Relaxed structures from a DFT study of an N vacancy near the interface of Si3N4 on the polar faces of GaN

They can include metastable forms and reference structures, such as a clean host or a free molecule. Learned potentials proposed many of the starting structures, and made any amorphous part.

A periodic cell (Ga75H21N145Si50, charge +2, net moment 1 μB), relaxed in r2SCAN:
291
Lattice="11.4786 0 0 -0.4415 11.4701 0 -0.2932 -0.2245 23.9293" pbc="T T T"
N 10.152 1.238 0.433
N 0.003 6.612 0.644
N 9.188 4.409 0.713
N 1.677 0.438 0.805
N 6.981 1.983 0.772
N 6.145 5.016 0.806
N 3.047 5.792 0.842
N 2.151 8.864 0.847
N 10.528 9.636 0.782
N 4.299 11.118 0.76
N 3.824 2.728 0.865
N 0.756 3.57 0.857
N 8.3 7.368 0.922
N 5.25 8.097 0.879
N 7.413 10.417 0.985
Ga 8.722 2.505 1.269
Ga 9.226 10.978 1.323
Ga 0.396 1.676 1.371
Ga 5.692 3.187 1.427
Ga 4.736 6.281 1.437
Ga 1.784 7.037 1.416
Ga 10.113 7.859 1.399
Ga 0.826 10.196 1.394
Ga 6.542 0.296 1.457
Ga 3.345 0.915 1.47
Ga 2.575 4.11 1.493
Ga 10.939 4.856 1.484
Ga 7.857 5.58 1.499
Ga 6.989 8.63 1.546
Ga 3.904 9.357 1.483
N 0.342 1.745 3.331
N 8.779 2.513 3.268
N 10.086 7.857 3.333
N 9.204 10.947 3.288
N 6.52 0.209 3.391
N 3.457 0.956 3.401
N 5.643 3.27 3.371
N 2.557 4.017 3.416
N 10.952 4.832 3.378
N 7.866 5.561 3.4
N 4.796 6.328 3.388
N 1.68 7.095 3.37
N 6.986 8.624 3.444
N 3.896 9.379 3.393
N 0.797 10.134 3.355
Ga 1.665 0.457 3.996
Ga 10.074 1.243 3.992
Ga 6.997 2.005 3.974
Ga 3.889 2.744 4.032
Ga 0.792 3.51 4.013
Ga 9.19 4.27 4.007
Ga 6.086 5.041 4.029
Ga 3.011 5.816 4.011
Ga -0.07 6.61 4.036
Ga 8.328 7.35 4.034
Ga 2.109 8.876 4.021
Ga 10.513 9.661 3.984
Ga 7.439 10.435 4.006
Ga 5.214 8.099 4.055
Ga 4.332 11.167 4.053
N 10.068 1.23 5.945
N 6.984 1.994 5.931
N 9.188 4.28 5.943
N 10.502 9.656 5.93
N 7.428 10.422 5.948
N 1.667 0.465 5.951
N 3.884 2.751 5.971
N 0.79 3.515 5.952
N 6.092 5.041 5.961
N 3.002 5.811 5.957
N -0.091 6.59 5.97
N 8.312 7.353 5.961
N 5.204 8.106 5.982
N 2.111 8.883 5.96
N 4.326 11.168 5.986
Ga 6.538 0.215 6.601
Ga 3.429 0.972 6.608
Ga 0.354 1.737 6.611
Ga 8.74 2.496 6.588
Ga 5.653 3.253 6.595
Ga 2.557 4.026 6.601
Ga 10.956 4.79 6.588
Ga 7.857 5.561 6.571
Ga 4.765 6.311 6.599
Ga 1.69 7.095 6.589
Ga 10.071 7.886 6.597
Ga 6.977 8.637 6.579
Ga 3.874 9.382 6.604
Ga 0.785 10.157 6.605
Ga 9.186 10.919 6.604
N 8.732 2.499 8.534
N 5.644 3.247 8.543
N 10.961 4.786 8.533
N 7.847 5.57 8.505
N 4.764 6.299 8.54
N 1.686 7.092 8.525
N 10.063 7.907 8.539
N 6.964 8.638 8.516
N 3.867 9.37 8.539
N 6.523 0.203 8.56
N 3.426 0.973 8.552
N 0.357 1.734 8.569
N 2.552 4.018 8.553
N 0.783 10.153 8.562
N 9.174 10.914 8.557
Ga 9.172 4.302 9.118
Ga -0.096 6.601 9.1
Ga 8.289 7.361 9.123
Ga 5.205 8.094 9.13
Ga 1.681 0.453 9.232
Ga 10.062 1.228 9.174
Ga 6.969 1.987 9.183
Ga 3.876 2.749 9.202
Ga 0.804 3.511 9.221
Ga 6.095 5.028 9.16
Ga 2.99 5.802 9.174
Ga 2.104 8.871 9.187
Ga 10.51 9.683 9.246
Ga 7.409 10.4 9.194
Ga 4.293 11.155 9.167
N 9.161 4.333 11.043
N -0.123 6.627 11.013
N 8.277 7.376 11.042
N 10.044 1.234 11.111
N 6.095 5.002 11.121
N 2.978 5.802 11.12
N 5.205 8.063 11.065
N 2.106 8.847 11.141
N 4.252 11.117 11.106
N 1.687 0.445 11.183
N 6.973 1.976 11.158
N 3.878 2.752 11.155
N 0.797 3.519 11.225
N 7.385 10.393 11.173
N 10.506 9.737 11.263
Ga 10.928 4.857 11.613
Ga 6.442 0.178 11.715
Ga 8.764 2.551 11.679
Ga 5.64 3.227 11.748
Ga 7.837 5.609 11.709
Ga 4.758 6.287 11.704
Ga 1.621 7.047 11.702
Ga 10.035 7.902 11.681
Ga 6.939 8.587 11.736
Ga 3.896 9.31 11.695
Ga 0.332 1.693 11.815
Ga 9.102 10.992 11.829
Ga 3.437 0.964 11.861
Ga 2.582 4.044 11.865
Ga 0.86 10.148 11.912
H 3.574 1.097 13.429
H 0.256 1.39 13.354
N 9.05 2.892 13.529
N 6.119 0.097 13.567
N 10.782 5.176 13.559
N 8.048 5.701 13.642
N 4.924 6.161 13.613
N 1.319 7.13 13.616
N 9.908 7.798 13.571
N 6.9 8.243 13.642
N 4.008 8.734 13.72
N 2.956 4.192 13.751
N 1.474 9.9 13.809
N 9.069 -0.035 13.905
N 5.596 3.192 13.927
H -0.008 4.518 13.946
H 6.564 3.497 14.091
Si 9.163 4.519 14.058
Si 8.33 7.362 14.124
H 4.17 9.672 14.115
Si -0.292 6.835 14.171
Si 2.259 8.42 14.217
Si 4.52 4.684 14.31
Si 5.388 7.648 14.299
H 0.415 2.488 14.367
H 9.346 10.899 14.433
Si 5.734 1.425 14.635
Si 6.999 11.205 14.588
Si 8.941 1.664 14.696
N 0.555 3.221 15.072
Si 2.141 3.801 15.172
N 7.364 1.407 15.297
Si 1.011 10.389 15.34
N 9.236 4.216 15.723
N 10.773 10.556 15.705
N 1.712 0.58 15.752
N 8.411 7.804 15.826
N 10.174 1.698 15.946
N 10.989 6.765 15.915
N 6.668 10.234 15.909
N 4.786 0.617 15.974
N 3.378 2.857 15.988
N 5.573 7.741 16.041
Si 10.646 3.331 16.131
N 4.615 5.031 16.055
N 1.789 5.162 16.199
Si 0.009 0.687 16.334
Si 3.158 1.234 16.393
H 9.064 4.983 16.358
Si 7.022 8.623 16.376
Si 3.22 5.679 16.863
Si 9.733 7.551 16.856
Si 5.356 10.928 16.913
H 6.425 2.327 17.046
Si 4.55 3.597 17.017
Si 0.365 5.672 16.98
N 1.23 9.469 16.96
N 3.06 7.307 17.238
Si -0.353 10.055 17.311
Si 4.547 8.141 17.41
N 11.089 4.146 17.557
N 4.435 9.762 17.658
N 5.738 2.609 17.761
H 6.935 5.905 17.801
Si 1.726 8.152 17.924
N 2.638 1.591 18
N 10.198 8.865 17.974
N -0.066 0.18 18.062
N 9.455 6.384 18.075
N 7.225 8.784 18.09
N 6.981 0.217 18.188
N 3.553 4.479 18.299
N 0.663 6.795 18.315
H 2.061 0.882 18.442
H 8.943 2.103 18.461
Si 8.014 5.91 18.8
Si 7.372 10.344 18.861
Si 2.683 2.971 18.987
Si 10.155 3.869 19.041
N 4.993 7.215 18.973
Si 6.078 1.409 19.088
N 9.748 2.173 19.084
Si 10.694 6.586 19.268
Si 10.397 0.634 19.433
N 8.46 4.377 19.398
Si 6.483 7.967 19.45
Si 4.298 5.678 19.555
N 2.051 8.647 19.612
N 8.946 10.637 19.583
Si 10.106 9.279 19.682
N 5.01 0.228 19.881
N 1.268 3.091 19.975
N -0.446 5.068 19.981
N 3.781 2.531 20.189
N 5.564 4.758 20.234
N 7.528 6.857 20.208
N 6.437 9.591 20.239
N 6.523 2.413 20.439
N 2.643 5.814 20.416
N 10.033 7.73 20.351
N 2.16 0.372 20.473
Si 7.225 3.994 20.493
N -0.01 9.912 20.631
Si 1.727 10.118 20.562
Si 3.748 0.925 20.739
Si 1.08 4.67 20.68
Si 1.944 7.323 20.674
Si 4.887 10.265 20.761
Si 5.046 3.272 20.916
N 11.01 0.944 21.142
Si 1.123 1.635 21.058
H -0.375 10.743 21.118
Si 8.736 7.347 21.426
N 3.283 9.943 21.554
H 0.26 8.301 21.734
N 0.782 7.434 21.926
Si 7.301 10.092 21.851
N 8.408 0.268 22.105
N 7.398 4.305 22.215
N 8.229 8.75 22.219
N 4.044 1.006 22.428
N 0.732 4.857 22.366
N 9.557 6.028 22.385
N 5.615 10.425 22.352
H 7.605 0.774 22.497
Si 9.821 1.256 22.514
N 1.679 2.347 22.531
N 10.132 3.04 22.515
N 4.6 3.63 22.513
H 5.537 6.134 22.561
Si -0.205 6.23 22.817
Si 8.989 4.391 22.886
Si 5.835 4.752 23.007
Si 4.102 10.942 22.974
Si 3.418 2.454 23.088
Si 0.369 3.359 23.079
H 10.162 9.392 23.691
H 7.97 7.252 23.838
H 4.988 7.887 23.789
H 1.886 8.61 23.757
H 6.97 10.135 23.919

A periodic cell (Ga75H21N145Si50, charge +2, net moment 1 μB), relaxed in r2SCAN:
291
Lattice="11.4786 0 0 -0.4415 11.4701 0 -0.2932 -0.2245 23.9293" pbc="T T T"
H 7.225 10.32 0.034
N 10.157 1.232 0.447
N 0.024 6.63 0.555
N 9.174 4.406 0.694
N 1.687 0.437 0.833
N 6.99 1.97 0.791
N 6.121 4.984 0.762
N 2.167 8.863 0.841
N 10.538 9.639 0.785
N 4.307 11.11 0.82
N 3.838 2.723 0.852
N 0.753 3.571 0.854
N 3.051 5.783 0.855
N 8.298 7.36 0.93
N 5.259 8.086 0.898
N 7.415 10.411 1.02
Ga 8.73 2.503 1.266
Ga 9.231 10.972 1.324
Ga 0.402 1.678 1.369
Ga 5.694 3.175 1.421
Ga 10.939 4.877 1.436
Ga 4.742 6.27 1.42
Ga 1.782 7.036 1.374
Ga 10.127 7.848 1.358
Ga 0.84 10.188 1.392
Ga 6.537 0.286 1.475
Ga 3.363 0.912 1.479
Ga 2.579 4.098 1.476
Ga 7.836 5.567 1.465
Ga 3.914 9.343 1.507
Ga 6.994 8.62 1.565
N 0.353 1.745 3.339
N 8.793 2.51 3.273
N 10.962 4.838 3.348
N 10.103 7.852 3.314
N 9.219 10.943 3.299
N 6.534 0.206 3.416
N 3.469 0.956 3.418
N 5.654 3.266 3.373
N 2.567 4.01 3.412
N 7.87 5.554 3.381
N 4.811 6.322 3.386
N 1.69 7.095 3.355
N 3.908 9.37 3.421
N 0.813 10.13 3.363
N 7 8.618 3.466
Ga 1.677 0.456 3.992
Ga 10.088 1.242 3.991
Ga 7.012 2.005 3.97
Ga 3.9 2.744 4.03
Ga 0.799 3.514 3.997
Ga 9.205 4.273 3.986
Ga 6.099 5.036 4.022
Ga 3.021 5.814 3.987
Ga -0.055 6.608 4.017
Ga 8.348 7.339 4.016
Ga 2.119 8.868 4.022
Ga 10.528 9.652 3.974
Ga 7.456 10.431 4.009
Ga 5.228 8.088 4.059
Ga 4.343 11.164 4.059
N 7.008 1.996 5.937
N 9.212 4.28 5.936
N 10.525 9.652 5.935
N 1.684 0.465 5.962
N 10.09 1.231 5.955
N 3.903 2.753 5.978
N 0.807 3.517 5.952
N 6.116 5.038 5.963
N 3.021 5.811 5.95
N -0.069 6.587 5.964
N 8.341 7.347 5.957
N 5.227 8.1 5.994
N 2.129 8.88 5.973
N 7.454 10.419 5.96
N 4.343 11.166 6.002
Ga 6.563 0.216 6.59
Ga 3.446 0.976 6.606
Ga 0.375 1.74 6.613
Ga 8.763 2.499 6.585
Ga 5.674 3.251 6.59
Ga 2.574 4.028 6.591
Ga 10.976 4.792 6.585
Ga 7.884 5.558 6.563
Ga 4.785 6.303 6.59
Ga 1.709 7.088 6.583
Ga 10.098 7.882 6.59
Ga 7.007 8.629 6.569
Ga 3.896 9.377 6.601
Ga 0.805 10.158 6.606
Ga 9.214 10.919 6.601
N 8.762 2.503 8.542
N 5.671 3.243 8.546
N 10.989 4.792 8.542
N 7.883 5.569 8.505
N 4.793 6.291 8.542
N 1.713 7.088 8.533
N 10.104 7.906 8.545
N 7.003 8.631 8.518
N 6.554 0.203 8.556
N 3.448 0.98 8.562
N 0.386 1.739 8.588
N 2.576 4.021 8.553
N 3.897 9.364 8.551
N 0.814 10.158 8.584
N 9.212 10.918 8.566
Ga 9.204 4.304 9.128
Ga 6.133 5.022 9.15
Ga -0.065 6.601 9.116
Ga 8.333 7.355 9.118
Ga 5.244 8.082 9.113
Ga 4.324 11.162 9.14
Ga 1.709 0.462 9.245
Ga 10.089 1.235 9.185
Ga 6.999 1.986 9.18
Ga 3.9 2.759 9.201
Ga 0.832 3.521 9.23
Ga 3.02 5.799 9.17
Ga 2.131 8.864 9.175
Ga 10.538 9.681 9.248
Ga 7.444 10.402 9.173
N -0.078 6.633 11.047
N 8.343 7.375 11.044
N 10.074 1.246 11.134
N 9.198 4.34 11.061
N 6.146 4.993 11.111
N 3.014 5.8 11.125
N 5.255 8.048 11.063
N 4.285 11.123 11.084
N 1.727 0.455 11.231
N 7.001 1.967 11.159
N 3.902 2.767 11.165
N 0.83 3.535 11.24
N 2.143 8.838 11.159
N 7.43 10.395 11.152
N 10.545 9.74 11.292
Ga 10.958 4.863 11.649
Ga 3.947 9.313 11.62
Ga 6.485 0.165 11.696
Ga 8.782 2.562 11.698
Ga 7.876 5.619 11.721
Ga 4.801 6.255 11.686
Ga 1.666 7.031 11.714
Ga 10.084 7.901 11.724
Ga 7.004 8.591 11.698
Ga 3.496 0.98 11.844
Ga 0.357 1.721 11.844
Ga 5.674 3.225 11.756
Ga 9.13 11.002 11.834
Ga 2.608 4.053 11.904
Ga 0.901 10.145 11.888
H 3.791 1.131 13.432
H 0.256 1.494 13.387
N 6.106 -0.014 13.536
N 8.985 2.926 13.559
N 10.805 5.197 13.598
N 5 6.113 13.597
N 9.989 7.82 13.632
N 6.981 8.277 13.603
N 8.088 5.755 13.654
N 1.39 7.124 13.687
N 4.077 8.706 13.706
N 2.96 4.282 13.786
N 9.043 -0.034 13.935
N 5.592 3.142 13.873
N 1.581 9.877 13.864
H 0.001 4.531 14.002
H 4.281 9.667 14.033
H 6.564 3.398 14.087
Si 9.164 4.549 14.095
Si 2.372 8.401 14.144
Si 8.395 7.403 14.154
Si 5.493 7.608 14.182
Si 4.562 4.653 14.347
Si -0.238 6.834 14.264
H 0.482 2.621 14.444
Si 5.62 1.339 14.547
H 9.33 10.907 14.451
Si 6.969 11.161 14.595
Si 8.87 1.684 14.715
N 0.579 3.36 15.15
Si 2.181 3.914 15.242
N 7.276 1.353 15.268
Si 0.958 10.523 15.254
N 1.568 0.708 15.574
N 10.75 10.537 15.7
N 3.364 2.745 15.844
N 9.233 4.274 15.761
N 4.671 0.467 15.89
N 10.145 1.769 15.921
N 5.652 7.664 15.909
N 8.45 7.841 15.872
N 6.585 10.168 15.92
N -0.386 6.8 16.021
N 4.704 4.848 16.092
Si 10.652 3.411 16.178
Si -0.075 0.713 16.298
Si 3.052 1.181 16.286
N 1.953 5.32 16.347
H 9.067 5.049 16.389
Si 7.03 8.586 16.449
Si 9.787 7.559 16.913
N 1.38 9.759 16.887
Si 5.309 10.922 16.879
Si 4.539 3.354 16.971
Si 4.388 7.922 16.958
H 6.431 2.083 17.093
Si 3.423 5.381 17.187
Si 0.499 5.76 17.161
Si -0.308 10.087 17.314
N 4.173 9.564 17.45
N -0.365 4.198 17.607
N 5.674 2.364 17.721
H 6.815 6.015 17.843
N 2.604 1.304 17.941
N -0.056 0.219 18.024
N 10.291 8.876 17.978
Si 2.561 9.436 17.999
N 9.399 6.397 18.096
N 3.929 6.741 18.089
N 6.782 0.108 18.193
H 1.837 0.701 18.228
N 3.47 4 18.188
N 7.029 8.766 18.16
H 8.785 2.102 18.607
N 0.62 6.765 18.611
Si 7.925 5.957 18.81
Si 2.696 2.701 18.939
Si 7.334 10.359 18.902
N 9.698 2.173 19.049
Si 10.083 3.866 19.039
Si 5.81 1.288 19.176
N 8.37 4.391 19.345
Si 10.385 0.653 19.423
Si 10.569 6.494 19.384
N 2.092 8.901 19.532
N 8.96 10.667 19.488
Si 6.496 8.111 19.745
Si 10.085 9.282 19.686
Si 4.251 6.255 19.88
N 4.912 -0.157 19.956
N 3.923 2.22 20.029
N 1.36 3.01 19.997
Si 1.575 7.255 20.014
N 5.406 4.89 20.142
N 10.949 4.952 20.067
N 2.56 5.863 20.312
N 7.492 6.842 20.251
N 9.892 7.744 20.33
N 4.871 7.909 20.273
N 6.626 9.739 20.342
N 6.412 2.449 20.384
Si 7.144 3.992 20.457
N 2.122 0.313 20.573
Si 1.128 4.632 20.64
N -0.087 9.885 20.706
Si 3.765 0.705 20.825
Si 4.906 3.354 20.759
Si 1.659 10.083 20.796
Si 4.765 9.715 20.871
N 10.976 0.943 21.135
Si 1.117 1.599 21.095
H -0.467 10.717 21.181
Si 8.689 7.349 21.49
N 0.685 7.36 21.593
H 0.125 8.213 21.554
N 3.115 9.868 21.801
Si 7.261 10.088 21.941
N 8.357 0.277 22.156
N 7.353 4.292 22.18
N 0.766 4.821 22.335
N 8.204 8.734 22.318
N 4.489 3.639 22.397
N 9.541 6.007 22.367
N 5.527 10.146 22.435
H 7.559 0.809 22.529
N 4.094 0.951 22.482
Si 9.79 1.256 22.526
N 10.113 3.029 22.526
H 5.483 6.113 22.548
N 1.669 2.301 22.564
Si -0.176 6.222 22.684
Si 8.96 4.384 22.856
Si 5.771 4.72 22.951
Si 4.058 10.843 23.019
Si 3.422 2.407 23.072
Si 0.37 3.35 23.071
H 1.943 8.638 23.749
H 10.179 9.4 23.694
H 7.948 7.289 23.849
H 5 7.917 23.809

A periodic cell (Ga75H21N145Si50, charge +2, net moment 1 μB), relaxed in r2SCAN:
291
Lattice="11.4786 0 0 -0.4415 11.4701 0 -0.2932 -0.2245 23.9293" pbc="T T T"
H 7.208 10.319 0.035
N 10.161 1.23 0.447
N 0.031 6.628 0.558
N 9.184 4.404 0.698
N 1.687 0.432 0.845
N 6.991 1.968 0.797
N 6.127 4.984 0.773
N 2.167 8.859 0.843
N 10.539 9.635 0.787
N 4.307 11.1 0.816
N 3.838 2.716 0.861
N 0.758 3.566 0.854
N 3.054 5.78 0.868
N 8.301 7.357 0.93
N 5.259 8.082 0.901
N 7.413 10.408 1.019
Ga 8.735 2.5 1.255
Ga 9.23 10.971 1.314
Ga 0.402 1.676 1.365
Ga 5.694 3.173 1.417
Ga 10.947 4.876 1.432
Ga 4.747 6.266 1.421
Ga 1.783 7.033 1.374
Ga 10.13 7.843 1.353
Ga 0.84 10.183 1.391
Ga 6.534 0.282 1.469
Ga 3.367 0.904 1.475
Ga 2.58 4.093 1.474
Ga 7.843 5.564 1.462
Ga 3.914 9.339 1.506
Ga 6.994 8.617 1.56
N 0.35 1.742 3.339
N 8.79 2.508 3.269
N 10.96 4.837 3.348
N 10.1 7.85 3.316
N 9.215 10.939 3.295
N 6.529 0.203 3.415
N 3.467 0.951 3.421
N 5.651 3.264 3.372
N 2.565 4.008 3.413
N 7.868 5.553 3.38
N 4.808 6.321 3.392
N 1.687 7.094 3.362
N 3.903 9.366 3.425
N 0.81 10.124 3.369
N 6.995 8.615 3.465
Ga 1.672 0.452 3.986
Ga 10.082 1.239 3.982
Ga 7.009 2.003 3.961
Ga 3.898 2.741 4.021
Ga 0.796 3.512 3.989
Ga 9.201 4.27 3.978
Ga 6.098 5.033 4.016
Ga 3.018 5.811 3.983
Ga -0.059 6.606 4.015
Ga 8.343 7.337 4.01
Ga 2.116 8.864 4.024
Ga 10.523 9.651 3.97
Ga 7.452 10.429 4
Ga 5.225 8.087 4.058
Ga 4.34 11.16 4.057
N 10.079 1.229 5.946
N 6.998 1.995 5.931
N 0.799 3.515 5.943
N 9.201 4.279 5.93
N 10.518 9.653 5.938
N 1.675 0.459 5.965
N 3.897 2.751 5.971
N 6.107 5.037 5.96
N 3.012 5.809 5.956
N -0.076 6.586 5.97
N 8.33 7.346 5.952
N 5.218 8.101 6
N 2.123 8.876 5.989
N 7.446 10.417 5.954
N 4.337 11.16 6.006
Ga 6.559 0.216 6.583
Ga 3.44 0.976 6.594
Ga 0.36 1.741 6.599
Ga 8.753 2.498 6.576
Ga 5.666 3.25 6.584
Ga 2.565 4.02 6.58
Ga 10.964 4.784 6.572
Ga 7.874 5.557 6.558
Ga 4.78 6.3 6.586
Ga 1.7 7.081 6.581
Ga 10.083 7.881 6.582
Ga 7 8.63 6.565
Ga 3.892 9.376 6.602
Ga 0.795 10.155 6.602
Ga 9.202 10.922 6.594
N 6.545 0.205 8.549
N 3.439 0.981 8.546
N 8.748 2.503 8.532
N 5.657 3.245 8.541
N 2.562 4.013 8.542
N 10.972 4.785 8.527
N 7.867 5.572 8.502
N 4.783 6.29 8.538
N 10.08 7.909 8.534
N 6.989 8.636 8.515
N 0.365 1.743 8.57
N 1.7 7.083 8.563
N 3.884 9.363 8.582
N 0.807 10.144 8.617
N 9.196 10.922 8.559
Ga 9.186 4.301 9.119
Ga -0.106 6.592 9.093
Ga 8.313 7.356 9.122
Ga 5.244 8.072 9.118
Ga 2.126 8.853 9.122
Ga 4.318 11.181 9.136
Ga 1.695 0.482 9.218
Ga 10.073 1.238 9.181
Ga 6.988 1.991 9.173
Ga 3.89 2.757 9.199
Ga 0.817 3.522 9.222
Ga 6.121 5.02 9.153
Ga 3.022 5.777 9.162
Ga 10.503 9.677 9.245
Ga 7.429 10.404 9.178
N 9.168 4.339 11.05
N -0.141 6.62 11.009
N 8.319 7.378 11.046
N 10.054 1.253 11.129
N 6.99 1.984 11.147
N 6.121 4.998 11.114
N 3.015 5.761 11.108
N 5.254 8.043 11.06
N 4.282 11.155 11.073
N 1.7 0.493 11.168
N 3.893 2.756 11.158
N 0.815 3.551 11.232
N 7.403 10.4 11.158
N 10.495 9.743 11.267
N 2.171 8.795 11.513
Ga 4.047 9.368 11.636
Ga 6.481 0.198 11.705
Ga 8.764 2.568 11.701
Ga 10.915 4.852 11.65
Ga 7.852 5.619 11.726
Ga 4.785 6.26 11.706
Ga 1.595 6.866 11.683
Ga 10.055 7.904 11.736
Ga 6.994 8.591 11.724
Ga 0.335 1.745 11.834
Ga 5.658 3.227 11.761
Ga 9.095 11.019 11.85
Ga 3.46 0.98 11.852
Ga 2.607 4.023 11.92
Ga 0.785 10.258 11.871
H 3.639 1.089 13.419
H 0.276 1.506 13.374
Si 2.211 8.594 13.407
N 6.124 0.051 13.542
N 8.987 2.936 13.556
N 10.785 5.216 13.587
N 4.968 6.148 13.609
N 1.318 7.187 13.618
N 9.933 7.829 13.635
N 6.92 8.282 13.627
N 8.057 5.748 13.653
N 3.992 8.778 13.703
N 1.431 10.034 13.738
N 2.965 4.296 13.79
N 9.052 -0.022 13.929
N 5.598 3.157 13.872
H -0.012 4.559 14.001
H 6.572 3.427 14.067
Si 9.154 4.56 14.099
H 4.136 9.695 14.147
Si 8.34 7.398 14.165
Si 5.392 7.662 14.213
Si -0.26 6.865 14.255
Si 4.567 4.674 14.359
H 0.514 2.663 14.459
H 9.341 10.925 14.459
Si 5.676 1.379 14.595
Si 6.981 11.177 14.604
Si 8.896 1.701 14.724
N 0.594 3.413 15.152
Si 0.921 10.541 15.223
N 7.312 1.372 15.299
Si 2.203 3.946 15.264
N 1.569 0.722 15.578
N 10.716 10.575 15.684
N 3.371 2.757 15.85
N 9.237 4.286 15.762
N 4.698 0.504 15.891
N 10.172 1.797 15.918
N 5.554 7.718 15.935
N 8.409 7.812 15.881
N 6.599 10.187 15.926
N -0.396 6.796 16.01
N 4.736 4.838 16.096
Si 10.667 3.437 16.181
Si -0.061 0.73 16.315
Si 3.055 1.19 16.288
H 9.061 5.056 16.394
N 2.007 5.364 16.373
Si 6.995 8.588 16.443
N 1.353 9.735 16.784
Si 9.774 7.55 16.907
Si 5.325 10.953 16.903
Si 4.556 3.342 16.984
H 6.473 2.108 17.129
Si 3.488 5.387 17.221
Si 0.524 5.78 17.157
Si 4.445 7.984 17.167
Si -0.304 10.081 17.279
N 4.212 9.662 17.51
N -0.346 4.213 17.608
N 5.702 2.371 17.747
H 6.83 5.994 17.849
Si 2.551 9.213 17.825
N 2.629 1.326 17.941
N -0.043 0.207 18.022
N 10.291 8.872 17.953
N 9.407 6.392 18.099
N 6.841 0.131 18.2
N 3.495 3.994 18.198
N 4.126 6.654 18.176
N 7.006 8.76 18.159
H 1.981 0.637 18.3
H 8.806 2.102 18.622
N 0.633 6.764 18.607
Si 7.939 5.946 18.816
Si 7.355 10.356 18.903
N 9.727 2.171 19.049
Si 2.707 2.708 18.952
Si 10.107 3.866 19.047
Si 5.87 1.279 19.196
Si 10.408 0.643 19.416
N 8.388 4.385 19.363
Si 10.584 6.496 19.381
N 2.104 8.877 19.465
N 8.98 10.657 19.487
Si 10.109 9.278 19.664
Si 6.509 8.107 19.764
Si 4.292 6.237 19.926
N 4.971 -0.12 19.983
N 1.355 3.012 19.995
Si 1.601 7.256 20.008
N 3.905 2.244 20.075
N 10.965 4.959 20.074
N 5.442 4.873 20.197
N 2.577 5.854 20.316
N 7.511 6.838 20.255
N 9.907 7.747 20.325
N 4.897 7.91 20.317
N 6.651 9.738 20.345
N 6.433 2.443 20.41
Si 7.152 3.998 20.472
N 2.146 0.314 20.551
Si 1.146 4.635 20.643
N -0.052 9.88 20.661
Si 1.695 10.075 20.713
Si 3.786 0.711 20.827
Si 4.926 3.337 20.79
Si 4.785 9.722 20.868
N 10.994 0.932 21.137
Si 1.135 1.592 21.086
H -0.429 10.699 21.159
Si 8.709 7.351 21.488
N 0.703 7.361 21.594
H 0.151 8.219 21.552
N 3.137 9.873 21.761
Si 7.278 10.085 21.945
N 8.373 0.274 22.152
N 7.368 4.294 22.197
N 0.78 4.819 22.342
N 8.219 8.73 22.327
N 4.507 3.631 22.426
N 9.557 6.008 22.37
N 5.544 10.144 22.441
H 7.57 0.814 22.501
N 4.094 0.943 22.494
Si 9.806 1.252 22.514
N 10.125 3.026 22.526
N 1.677 2.294 22.564
H 5.493 6.116 22.569
Si -0.16 6.223 22.679
Si 8.975 4.385 22.858
Si 5.784 4.72 22.958
Si 4.065 10.835 23.008
Si 3.427 2.4 23.076
Si 0.38 3.345 23.066
H 10.18 9.393 23.694
H 7.954 7.29 23.849
H 4.998 7.912 23.811
H 1.939 8.634 23.751
